Relaxed structures from a DFT study of Cl on O's site in amorphous In-Ga-Zn oxide (In:Ga:Zn = 1:3:6)

They can include metastable forms and reference structures, such as a clean host or a free molecule. Learned potentials proposed many of the starting structures, and made any amorphous part.

A periodic cell (ClGa21In7O83Zn42, charge +1), relaxed in r2SCAN:
154
Lattice="12.5908 0 0 0 12.5908 0 0 0 12.5908" pbc="T T T"
O 7.706 7.355 0.185
O 2.547 7.587 0.237
Zn 6.599 8.853 0.157
Zn 1.505 0.443 0.337
Ga 1.165 6.453 0.495
O 10.699 9.296 0.633
O 11.132 4.274 0.656
Zn 0.251 3.38 0.97
Zn 10.669 7.334 1.023
Ga 11.776 10.745 1.122
Ga 9.526 0.813 1.188
O 7.733 0.342 1.252
O 1.544 4.892 1.361
Zn 9.025 10.269 1.386
Zn 4.664 10.994 1.413
Ga 6.497 3.325 1.519
O 8.284 4.062 1.482
O 10.318 11.8 1.49
O 3.82 2.212 1.569
O 5.405 9.121 1.619
O 2.9 10.254 1.75
O 5.743 4.999 1.753
In 7.557 6.103 1.779
O 12.513 7.005 1.802
In 3.473 8.316 1.943
Zn 2.9 3.752 2.063
O 1.775 0.19 2.32
O 9.469 6.677 2.337
Zn 10.053 3.803 2.403
O 0.107 10.292 2.642
O 9.947 1.844 2.664
Zn 6.729 0.501 2.903
O 0.946 3.054 2.912
O 5.013 12.156 2.899
Zn 3.605 0.979 2.993
Zn 0.244 5.171 3.009
Ga 1.786 10.987 2.995
O 6.484 2.402 3.083
O 8.088 10.097 3.063
O 3.428 6.768 3.228
Zn 12.514 8.431 3.247
Zn 6.508 8.955 3.292
Zn 0.608 1.272 3.37
Zn 4.909 5.585 3.402
O 6.74 6.994 3.569
O 11.099 4.697 3.71
O 3.681 3.984 3.884
Ga 10.165 6.266 3.961
Ga 10.148 1.117 4.309
O 1.536 8.496 4.336
O 11.112 7.739 4.459
Ga 8.334 11.004 4.63
O 11.939 0.91 4.675
In 5.345 2.918 4.716
Zn 1.963 3.657 4.685
Ga 2.318 6.912 4.708
O 5.363 9.539 4.706
O 2.543 11.173 4.657
O 7.336 12.587 4.711
O 1.097 5.487 4.829
O 4.146 1.167 4.936
In 4.664 11.484 4.876
O 9.938 11.93 4.928
O 8.929 5.526 5.14
O 5.776 4.987 5.208
Ga 7.207 6.16 5.159
O 9.334 2.153 5.622
Zn 1.704 9.834 5.806
O 12.361 10.258 5.853
Ga 7.839 1.13 6.136
O 1.599 2.469 6.081
O 7.921 9.963 6.072
Ga 11.399 11.778 6.128
Zn 12.3 2.144 6.165
Zn 9.745 4.056 6.191
O 3.225 6.713 6.261
In 11.336 8.54 6.332
Zn 6.187 8.91 6.306
O 6.495 2.357 6.382
Zn 4.449 5.227 6.614
Zn 0.213 5.54 6.66
O 7.109 7.128 6.705
O 11.598 3.856 6.815
O 5.019 11.782 6.903
In 4.041 1.185 7.093
O 12.124 0.474 7.229
O 3.94 3.425 7.376
O 12.569 7.319 7.37
O 9.679 8.307 7.582
O 2.303 9.255 7.6
Ga 8.843 10.007 7.643
O 10.409 10.986 7.635
O 8.076 0.226 7.715
Zn 2.035 3.339 7.721
Ga 8.567 6.872 7.847
O 4.945 8.811 7.799
O 9.194 5.122 7.926
Ga 3.485 7.65 7.86
O 2.622 12.48 7.926
Zn 3.632 10.715 8.019
Zn 6.473 2.801 8.262
Ga 0.963 0.384 8.376
O 1.026 4.875 8.406
O 4.468 6.052 8.405
Zn 12.135 3.516 8.688
Zn 0.831 8.375 8.73
In 6.327 12.175 8.676
O 5.255 1.383 8.837
O 7.58 10.179 8.966
O 0.997 2.128 9.062
Zn 6.149 6.197 9.213
O 8.164 2.7 9.348
Zn 4.196 4.153 9.27
Ga 11.072 11.566 9.283
Zn 8.862 0.941 9.441
Zn 5.911 9.264 9.377
Ga 9.255 4.165 9.49
O 6.063 4.271 9.545
O 7.742 7.145 9.489
O 2.389 7.283 9.502
O 0.326 11.603 9.47
O 4.907 10.963 9.591
O 10.69 0.681 9.78
Ga 1.75 5.58 9.972
O 10.969 3.793 10.165
O 10.305 10.314 10.386
O 2.772 4.121 10.498
O 0.29 8.943 10.522
O 7.576 12.48 10.59
Zn 8.485 10.645 10.661
Zn 1.931 2.387 10.813
Ga 0.888 10.644 10.946
Zn 6.955 3.367 10.973
Zn 3.873 11.813 10.951
O 8.508 4.713 11.123
Cl 5.144 7.93 11.085
Zn 2.649 8.425 11.107
O 2.656 10.324 11.057
Zn 11.398 1.726 11.213
Zn 8.545 6.717 11.207
Zn 11.067 8.746 11.212
O 0.616 5.901 11.393
Zn 11.393 5.247 11.501
O 2.917 0.849 11.56
O 10.451 6.955 11.637
O 0.468 2.039 12.182
O 9.776 1.776 12.274
Ga 6.99 12.242 12.319
O 7.69 10.434 12.447
Zn 4.506 1.528 12.53
O 6.192 2.526 12.461
Zn 9.387 3.633 12.485
O 0.286 11.521 12.454
O 5.169 12.144 12.506

A periodic cell (ClGa21In7O83Zn42, charge +1), relaxed in HSE06:
154
Lattice="12.5908 0 0 0 12.5908 0 0 0 12.5908" pbc="T T T"
Zn 6.605 8.842 0.149
O 7.673 7.322 0.176
O 2.555 7.58 0.232
Zn 1.515 0.444 0.338
Ga 1.172 6.449 0.493
O 11.137 4.272 0.649
O 10.712 9.3 0.642
Zn 0.262 3.39 0.952
Zn 10.676 7.335 1.022
Ga 11.784 10.747 1.124
O 7.732 0.324 1.25
Ga 9.518 0.81 1.198
O 1.553 4.893 1.353
Zn 9.036 10.281 1.392
Zn 4.675 10.988 1.439
Ga 6.503 3.34 1.519
O 8.285 4.069 1.492
O 10.33 11.807 1.48
O 3.774 2.189 1.56
O 5.419 9.114 1.617
O 5.75 5.007 1.76
In 7.558 6.102 1.782
O 12.523 7.007 1.793
O 2.917 10.232 1.777
In 3.502 8.302 1.91
Zn 2.905 3.751 2.069
O 1.774 0.176 2.328
O 9.461 6.684 2.326
Zn 10.061 3.785 2.403
O 0.114 10.288 2.638
O 9.918 1.832 2.678
Zn 6.732 0.507 2.909
O 0.951 3.064 2.904
O 5.017 12.151 2.925
Zn 3.613 0.973 2.999
Zn 0.25 5.172 3.009
Ga 1.789 10.978 2.994
O 6.448 2.404 3.069
O 8.107 10.098 3.075
O 3.441 6.803 3.238
Zn 12.511 8.428 3.245
Zn 6.524 8.955 3.297
Zn 0.611 1.281 3.357
Zn 4.911 5.598 3.406
O 6.757 6.99 3.569
O 11.097 4.712 3.692
O 3.692 3.988 3.883
Ga 10.153 6.265 3.945
Ga 10.15 1.111 4.32
O 11.089 7.739 4.448
O 1.497 8.479 4.373
Ga 8.351 11.01 4.636
O 7.388 0.017 4.699
O 11.937 0.944 4.655
In 5.347 2.926 4.715
Zn 1.968 3.663 4.679
Ga 2.321 6.918 4.71
O 5.384 9.55 4.707
O 2.538 11.153 4.658
O 1.108 5.491 4.825
O 4.153 1.18 4.944
In 4.64 11.464 4.879
O 9.962 11.922 4.937
O 8.93 5.519 5.128
O 5.775 4.994 5.207
Ga 7.212 6.153 5.156
O 9.345 2.149 5.631
Zn 1.675 9.83 5.814
O 12.33 10.237 5.908
Ga 7.841 1.146 6.132
O 1.599 2.479 6.075
O 7.931 9.979 6.078
Zn 12.304 2.142 6.155
Zn 9.746 4.055 6.194
Ga 11.373 11.756 6.17
O 3.224 6.716 6.262
In 11.33 8.501 6.318
Zn 6.199 8.912 6.306
O 6.518 2.39 6.361
Zn 4.444 5.227 6.614
Zn 0.22 5.533 6.662
O 7.13 7.13 6.691
O 11.6 3.855 6.816
O 5.005 11.784 6.888
In 4.032 1.181 7.081
O 12.128 0.467 7.216
O 3.931 3.423 7.378
O 12.548 7.306 7.377
O 9.68 8.307 7.569
O 2.309 9.254 7.603
Ga 8.844 10 7.648
O 8.049 0.247 7.714
Zn 2.027 3.328 7.724
O 10.38 11.013 7.671
Ga 8.569 6.871 7.847
O 4.948 8.807 7.792
O 9.191 5.124 7.929
Ga 3.491 7.652 7.856
O 2.61 12.494 7.909
Zn 3.621 10.727 8.017
Zn 6.473 2.797 8.252
Ga 0.954 0.385 8.371
O 1.029 4.871 8.409
O 4.473 6.059 8.401
Zn 12.132 3.523 8.689
Zn 0.836 8.367 8.72
In 6.316 12.179 8.659
O 5.253 1.377 8.798
O 7.578 10.178 8.962
O 0.989 2.122 9.059
Zn 6.149 6.19 9.227
O 8.159 2.705 9.348
Zn 4.194 4.164 9.259
Ga 11.066 11.571 9.311
Zn 8.846 0.942 9.44
Zn 5.896 9.283 9.366
Ga 9.249 4.166 9.489
O 6.058 4.267 9.541
O 7.75 7.132 9.485
O 2.39 7.274 9.496
O 0.318 11.62 9.481
O 4.903 10.982 9.579
O 10.675 0.683 9.792
Ga 1.751 5.576 9.97
O 10.961 3.808 10.158
O 10.3 10.318 10.401
O 2.769 4.117 10.485
O 0.292 8.953 10.512
O 7.562 12.473 10.591
Zn 8.477 10.646 10.654
Zn 1.933 2.376 10.807
Ga 0.892 10.647 10.942
Zn 6.948 3.376 10.971
Zn 3.878 11.801 10.969
O 8.51 4.704 11.123
Cl 5.144 7.933 11.073
Zn 2.639 8.42 11.099
O 2.654 10.32 11.052
Zn 11.386 1.723 11.227
Zn 8.548 6.706 11.211
Zn 11.077 8.752 11.219
O 0.624 5.903 11.393
Zn 11.398 5.256 11.492
O 2.927 0.848 11.559
O 10.451 6.961 11.637
O 0.471 2.034 12.181
O 9.777 1.78 12.298
Ga 6.991 12.223 12.321
O 7.695 10.424 12.448
Zn 4.513 1.525 12.543
O 6.185 2.547 12.469
Zn 9.39 3.64 12.494
O 0.3 11.509 12.459
O 5.174 12.132 12.519

A periodic cell (ClGa21In7O83Zn42, charge -1), relaxed in r2SCAN:
154
Lattice="12.5908 0 0 0 12.5908 0 0 0 12.5908" pbc="T T T"
O 2.53 7.567 0.213
Zn 1.517 0.437 0.313
Zn 6.975 8.561 0.266
Ga 1.259 6.298 0.539
O 11.139 4.154 0.632
O 11.419 8.97 0.635
O 1.925 4.615 0.72
Zn 0.356 3.47 0.849
Zn 10.076 7.688 1.099
Ga 11.83 10.668 1.13
O 7.74 0.254 1.183
Ga 9.533 0.741 1.163
O 8.204 3.972 1.405
Zn 4.771 10.911 1.405
O 10.284 11.652 1.365
Ga 6.451 3.271 1.509
In 7.493 6.143 1.506
O 5.498 9.045 1.517
Zn 8.729 10.484 1.536
O 3.814 2.183 1.559
O 8.414 8.595 1.641
O 5.681 4.949 1.758
In 3.585 8.268 1.837
O 2.966 10.218 1.792
Zn 3.047 3.846 2.011
O 0.3 6.633 2.089
O 9.548 6.15 2.152
O 1.796 0.217 2.306
Zn 10.006 3.871 2.337
O 9.906 1.808 2.618
O 0.146 10.297 2.704
Zn 6.807 0.338 2.925
O 1.026 3.274 2.861
O 5.009 12.106 2.906
Zn 3.7 0.985 2.988
O 6.452 2.279 3.032
Zn 12.557 8.336 3.032
Ga 1.821 11.014 2.971
Zn 0.666 1.45 3.208
Zn 0.146 5.052 3.238
O 3.396 6.818 3.248
Zn 6.716 8.98 3.191
O 7.72 10.739 3.188
Zn 4.945 5.676 3.404
O 6.803 6.963 3.49
O 3.749 3.994 3.85
O 10.982 4.554 3.895
Ga 10.095 6.202 3.879
O 10.966 7.769 4.207
Ga 10.212 1.207 4.305
O 12.011 1.139 4.524
O 1.225 8.365 4.564
O 5.446 9.46 4.639
In 5.432 2.938 4.688
Zn 2.115 3.618 4.742
Ga 2.262 6.902 4.72
O 2.557 11.095 4.656
Ga 8.26 11.238 4.836
In 4.681 11.383 4.848
O 7.289 0.22 4.874
O 4.187 1.211 4.922
O 1.16 5.385 4.955
O 9.964 12.038 5.015
Ga 7.208 6.215 5.135
O 5.772 5.051 5.179
O 8.945 5.646 5.215
O 9.415 2.244 5.619
Zn 1.616 9.845 5.809
O 12.271 10.248 6.006
Zn 12.394 2.157 6.114
O 1.724 2.422 6.143
Zn 9.859 4.125 6.105
In 11.381 8.401 6.106
O 7.924 10.007 6.12
Ga 7.888 1.355 6.208
O 3.259 6.763 6.233
Zn 6.179 8.894 6.293
Ga 11.277 11.728 6.318
O 6.623 2.658 6.386
Zn 4.459 5.258 6.593
Zn 0.228 5.496 6.713
O 7.116 7.146 6.722
O 11.659 3.82 6.836
O 4.952 11.771 6.86
In 3.899 1.2 7.022
O 12.137 0.499 7.162
O 12.519 7.28 7.336
O 3.924 3.501 7.393
O 9.73 8.268 7.483
O 2.285 9.261 7.59
O 8.06 0.339 7.721
Ga 8.864 9.914 7.677
Zn 2.027 3.372 7.8
Ga 3.477 7.675 7.849
O 4.932 8.851 7.794
O 10.308 11.051 7.808
O 9.263 5.128 7.926
Ga 8.599 6.854 7.852
O 2.554 12.465 7.922
Zn 3.603 10.727 8.002
Zn 6.378 2.877 8.279
Ga 0.904 0.39 8.397
O 4.492 6.111 8.381
O 0.966 4.875 8.464
Zn 0.796 8.377 8.65
In 6.308 12.206 8.592
O 5.201 1.392 8.695
Zn 12.078 3.507 8.731
O 7.576 10.143 8.96
O 0.965 2.131 9.074
Zn 6.155 6.253 9.22
Zn 4.144 4.294 9.275
O 8.116 2.745 9.353
Zn 5.871 9.309 9.401
Zn 8.834 0.985 9.467
Ga 9.237 4.199 9.502
O 7.793 7.097 9.523
O 2.345 7.262 9.474
O 0.277 11.639 9.518
Ga 11.015 11.558 9.462
O 6.007 4.322 9.596
O 4.896 11.016 9.556
O 10.679 0.726 9.765
Ga 1.629 5.609 10.035
O 10.937 3.82 10.217
O 0.277 8.962 10.412
O 2.704 4.156 10.461
O 7.533 12.488 10.523
O 10.308 10.302 10.576
Zn 8.45 10.592 10.659
Zn 1.92 2.417 10.832
Ga 0.883 10.624 10.947
Zn 6.927 3.381 10.983
O 2.652 10.294 11.023
Zn 3.857 11.793 10.953
O 8.482 4.699 11.145
Cl 5.144 7.944 11.075
Zn 2.622 8.388 11.078
Zn 11.388 1.78 11.206
Zn 11.163 8.634 11.258
O 0.474 6.027 11.415
Zn 8.26 6.672 11.424
O 2.903 0.847 11.516
Zn 11.242 5.368 11.651
O 10.19 7.008 11.693
O 9.755 1.692 12.238
O 0.462 1.999 12.161
Ga 6.933 12.213 12.241
O 7.541 10.405 12.343
O 6.149 2.493 12.428
Zn 4.472 1.509 12.519
Zn 9.347 3.538 12.466
O 0.326 11.504 12.472
O 5.12 12.14 12.506

A periodic cell (ClGa21In7O83Zn42, charge -1), relaxed in HSE06:
154
Lattice="12.5908 0 0 0 12.5908 0 0 0 12.5908" pbc="T T T"
O 2.544 7.57 0.218
Zn 1.533 0.443 0.327
Zn 6.965 8.582 0.291
Ga 1.273 6.303 0.54
O 11.154 4.165 0.626
O 11.395 8.992 0.615
O 1.933 4.626 0.727
Zn 0.372 3.472 0.835
Zn 10.06 7.699 1.078
Ga 11.83 10.672 1.125
O 7.739 0.248 1.188
Ga 9.529 0.742 1.174
O 8.232 3.971 1.415
Zn 4.757 10.915 1.428
O 10.289 11.661 1.366
O 3.714 2.125 1.547
Ga 6.491 3.279 1.509
In 7.507 6.143 1.507
O 5.482 9.049 1.529
Zn 8.73 10.496 1.549
O 8.412 8.611 1.648
O 5.712 4.945 1.751
In 3.581 8.271 1.841
O 2.963 10.21 1.819
Zn 3.052 3.826 2.002
O 0.312 6.645 2.08
O 9.548 6.171 2.157
O 1.766 0.199 2.327
Zn 10.03 3.866 2.34
O 9.894 1.8 2.631
O 0.137 10.288 2.694
Zn 6.798 0.337 2.935
O 1.017 3.276 2.857
O 5.003 12.096 2.941
Zn 3.691 0.972 3.012
O 6.41 2.276 3.015
Ga 1.803 11.004 2.981
Zn 12.561 8.331 3.059
Zn 0.655 1.456 3.217
Zn 0.16 5.067 3.236
O 3.425 6.823 3.24
Zn 6.72 8.972 3.192
O 7.72 10.736 3.202
Zn 4.964 5.67 3.391
O 6.818 6.95 3.487
O 3.76 3.993 3.836
O 10.995 4.571 3.881
Ga 10.098 6.202 3.877
O 10.982 7.751 4.244
Ga 10.201 1.202 4.314
O 11.995 1.146 4.525
O 1.292 8.379 4.519
O 5.449 9.445 4.647
In 5.433 2.942 4.685
Zn 2.117 3.633 4.723
Ga 2.294 6.905 4.709
O 2.543 11.094 4.663
Ga 8.266 11.241 4.84
In 4.652 11.335 4.85
O 7.332 0.238 4.863
O 4.184 1.241 4.935
O 1.177 5.405 4.949
O 9.972 12.029 5.012
Ga 7.214 6.2 5.128
O 5.776 5.045 5.177
O 8.947 5.632 5.202
O 9.421 2.24 5.633
Zn 1.597 9.825 5.807
O 12.248 10.22 6.002
Zn 12.379 2.159 6.117
O 1.701 2.443 6.121
Zn 9.848 4.126 6.122
In 11.329 8.399 6.139
O 7.932 10.017 6.125
Ga 7.889 1.361 6.212
O 3.268 6.766 6.233
Zn 6.188 8.888 6.301
Ga 11.281 11.718 6.308
O 6.63 2.664 6.373
Zn 4.463 5.257 6.595
Zn 0.235 5.506 6.705
O 7.127 7.142 6.703
O 11.653 3.833 6.841
O 4.95 11.765 6.84
In 3.913 1.192 7.011
O 12.145 0.481 7.153
O 12.508 7.292 7.325
O 3.912 3.493 7.388
O 9.704 8.272 7.502
O 2.295 9.26 7.585
O 8.041 0.342 7.722
Ga 8.857 9.928 7.685
Zn 2.013 3.363 7.783
Ga 3.486 7.673 7.847
O 4.938 8.844 7.8
O 10.309 11.051 7.799
O 9.241 5.134 7.938
Ga 8.574 6.855 7.863
O 2.557 12.484 7.907
Zn 3.6 10.737 7.998
Zn 6.387 2.872 8.271
Ga 0.907 0.394 8.386
O 4.489 6.107 8.381
O 0.973 4.882 8.458
Zn 0.808 8.374 8.642
In 6.301 12.205 8.585
O 5.208 1.384 8.665
Zn 12.082 3.529 8.733
O 7.57 10.154 8.961
O 0.957 2.13 9.064
Zn 4.137 4.28 9.257
Zn 6.131 6.235 9.27
O 8.115 2.746 9.351
Zn 5.862 9.321 9.404
Ga 11.022 11.562 9.446
Zn 8.822 0.983 9.469
Ga 9.229 4.197 9.505
O 7.773 7.092 9.526
O 2.351 7.262 9.472
O 4.892 11.03 9.547
O 0.28 11.652 9.518
O 5.994 4.303 9.599
O 10.667 0.718 9.771
Ga 1.64 5.607 10.029
O 10.93 3.839 10.209
O 2.699 4.147 10.447
O 0.281 8.976 10.4
O 10.303 10.308 10.545
O 7.52 12.491 10.529
Zn 8.45 10.607 10.656
Zn 1.921 2.401 10.821
Ga 0.883 10.633 10.944
Zn 6.919 3.378 10.985
O 2.647 10.294 11.023
Zn 3.861 11.785 10.967
O 8.475 4.683 11.147
Cl 5.155 7.937 11.079
Zn 2.613 8.389 11.081
Zn 11.388 1.753 11.219
Zn 11.162 8.651 11.247
O 0.497 6.03 11.414
Zn 8.275 6.658 11.416
O 2.914 0.844 11.513
Zn 11.262 5.381 11.639
O 10.198 7.012 11.677
O 0.467 1.993 12.159
Ga 6.934 12.205 12.248
O 9.763 1.694 12.258
O 7.548 10.409 12.338
O 6.147 2.501 12.445
Zn 4.48 1.503 12.54
Zn 9.372 3.547 12.468
O 0.334 11.503 12.472
O 5.126 12.132 12.519

A periodic cell (Ga21In7O84Zn42), relaxed in r2SCAN:
154
Lattice="12.5908 0 0 0 12.5908 0 0 0 12.5908" pbc="T T T"
O 7.574 7.327 0.146
O 2.646 7.612 0.197
Zn 1.472 0.401 0.296
Ga 1.318 6.399 0.417
O 11.168 4.275 0.658
O 10.729 9.189 0.684
Zn 0.359 3.48 0.828
O 1.857 4.733 0.869
Zn 10.792 7.221 1.042
Ga 11.762 10.686 1.108
O 7.698 0.275 1.229
Ga 9.489 0.749 1.166
Zn 8.964 10.161 1.298
Zn 4.672 10.97 1.421
O 10.271 11.717 1.38
Ga 6.502 3.318 1.537
O 8.289 4.065 1.488
O 5.377 9.085 1.536
O 3.853 2.196 1.591
O 5.741 4.988 1.773
In 7.553 6.114 1.757
O 0.078 6.832 1.834
O 2.888 10.289 1.806
Zn 3.028 3.83 2.019
In 3.44 8.337 1.966
O 1.73 0.243 2.308
O 9.485 6.672 2.31
Zn 10.049 3.725 2.398
O 0.09 10.262 2.648
O 9.863 1.779 2.654
O 0.999 3.291 2.848
Zn 6.735 0.492 2.904
O 5.013 12.147 2.91
Zn 3.615 0.985 3.006
O 8.113 10.103 3.049
Ga 1.736 11.043 3.003
O 6.507 2.396 3.102
Zn 0.179 5.157 3.074
Zn 0.611 1.483 3.226
O 3.399 6.749 3.215
Zn 6.503 8.991 3.208
Zn 12.539 8.395 3.256
Zn 4.932 5.63 3.416
O 6.745 7.02 3.544
O 11.032 4.641 3.735
O 3.727 3.998 3.865
Ga 10.13 6.234 3.947
Ga 10.17 1.14 4.33
O 1.55 8.49 4.343
O 11.145 7.665 4.449
O 11.971 1.146 4.545
Ga 8.387 11.021 4.61
O 7.414 0.024 4.695
In 5.371 2.939 4.731
Zn 2.038 3.7 4.702
Ga 2.333 6.909 4.729
O 5.378 9.552 4.664
O 2.49 11.192 4.674
O 4.153 1.189 4.938
O 1.103 5.493 4.85
In 4.617 11.473 4.872
O 10.012 11.942 4.959
Ga 7.21 6.214 5.15
O 5.8 5.016 5.207
O 8.916 5.547 5.159
O 9.337 2.168 5.637
Zn 1.649 9.833 5.813
O 12.289 10.176 5.91
O 7.963 9.979 6.05
Zn 12.361 2.156 6.138
O 1.657 2.523 6.102
Ga 7.841 1.155 6.15
Zn 9.741 4.063 6.204
O 3.273 6.722 6.261
Zn 6.185 8.963 6.298
Ga 11.335 11.681 6.269
O 6.513 2.398 6.405
In 11.286 8.432 6.356
Zn 4.569 5.297 6.68
Zn 0.214 5.516 6.669
O 7.082 7.185 6.681
O 11.6 3.849 6.817
O 5.011 11.812 6.879
O 12.176 0.448 7.15
In 4.02 1.206 7.094
O 3.988 3.478 7.391
O 12.583 7.286 7.383
O 9.626 8.259 7.606
O 2.278 9.261 7.587
O 8.071 0.23 7.716
Ga 8.816 9.969 7.66
Zn 2.082 3.367 7.766
O 4.914 8.905 7.77
O 10.381 10.962 7.763
O 9.151 5.117 7.935
Ga 8.444 6.848 7.907
Ga 3.502 7.683 7.855
O 2.609 12.483 7.928
Zn 3.632 10.718 8
Zn 6.431 2.871 8.302
Ga 0.942 0.359 8.397
O 1.022 4.88 8.408
O 4.521 6.136 8.442
Zn 12.139 3.507 8.683
Zn 0.854 8.361 8.745
In 6.314 12.183 8.665
O 5.251 1.406 8.822
O 7.509 10.161 8.928
O 0.992 2.119 9.048
Zn 4.231 4.245 9.278
O 8.126 2.693 9.37
Ga 11.065 11.511 9.432
Zn 8.836 0.927 9.461
Ga 9.224 4.159 9.496
O 2.439 7.318 9.516
Zn 5.815 9.252 9.456
O 0.329 11.613 9.547
O 6.074 4.388 9.643
O 7.721 7.154 9.561
O 4.877 11.009 9.583
Zn 5.936 6.441 9.708
O 10.679 0.67 9.769
Ga 1.751 5.627 9.953
O 10.954 3.776 10.15
O 2.754 4.131 10.435
O 0.132 8.964 10.413
O 10.224 10.323 10.525
Zn 8.372 10.552 10.644
O 7.552 12.445 10.591
Zn 1.938 2.395 10.804
O 5.24 8.065 10.868
Ga 0.949 10.503 10.949
Zn 6.939 3.391 11.011
O 2.716 10.211 11.046
Zn 3.825 11.798 10.954
Zn 3.273 8.349 11.079
Zn 11.377 1.724 11.199
O 8.531 4.694 11.15
Zn 8.549 6.702 11.247
Zn 11.011 8.708 11.235
O 0.586 5.981 11.334
Zn 11.409 5.229 11.468
O 2.907 0.847 11.561
O 10.444 6.91 11.678
O 0.454 2.008 12.15
O 9.774 1.764 12.288
Ga 6.955 12.139 12.312
Zn 6.283 8.675 12.434
O 7.566 10.309 12.418
Zn 4.509 1.502 12.549
O 6.185 2.526 12.484
Zn 9.41 3.623 12.501
O 0.337 11.408 12.461
O 5.132 12.123 12.506
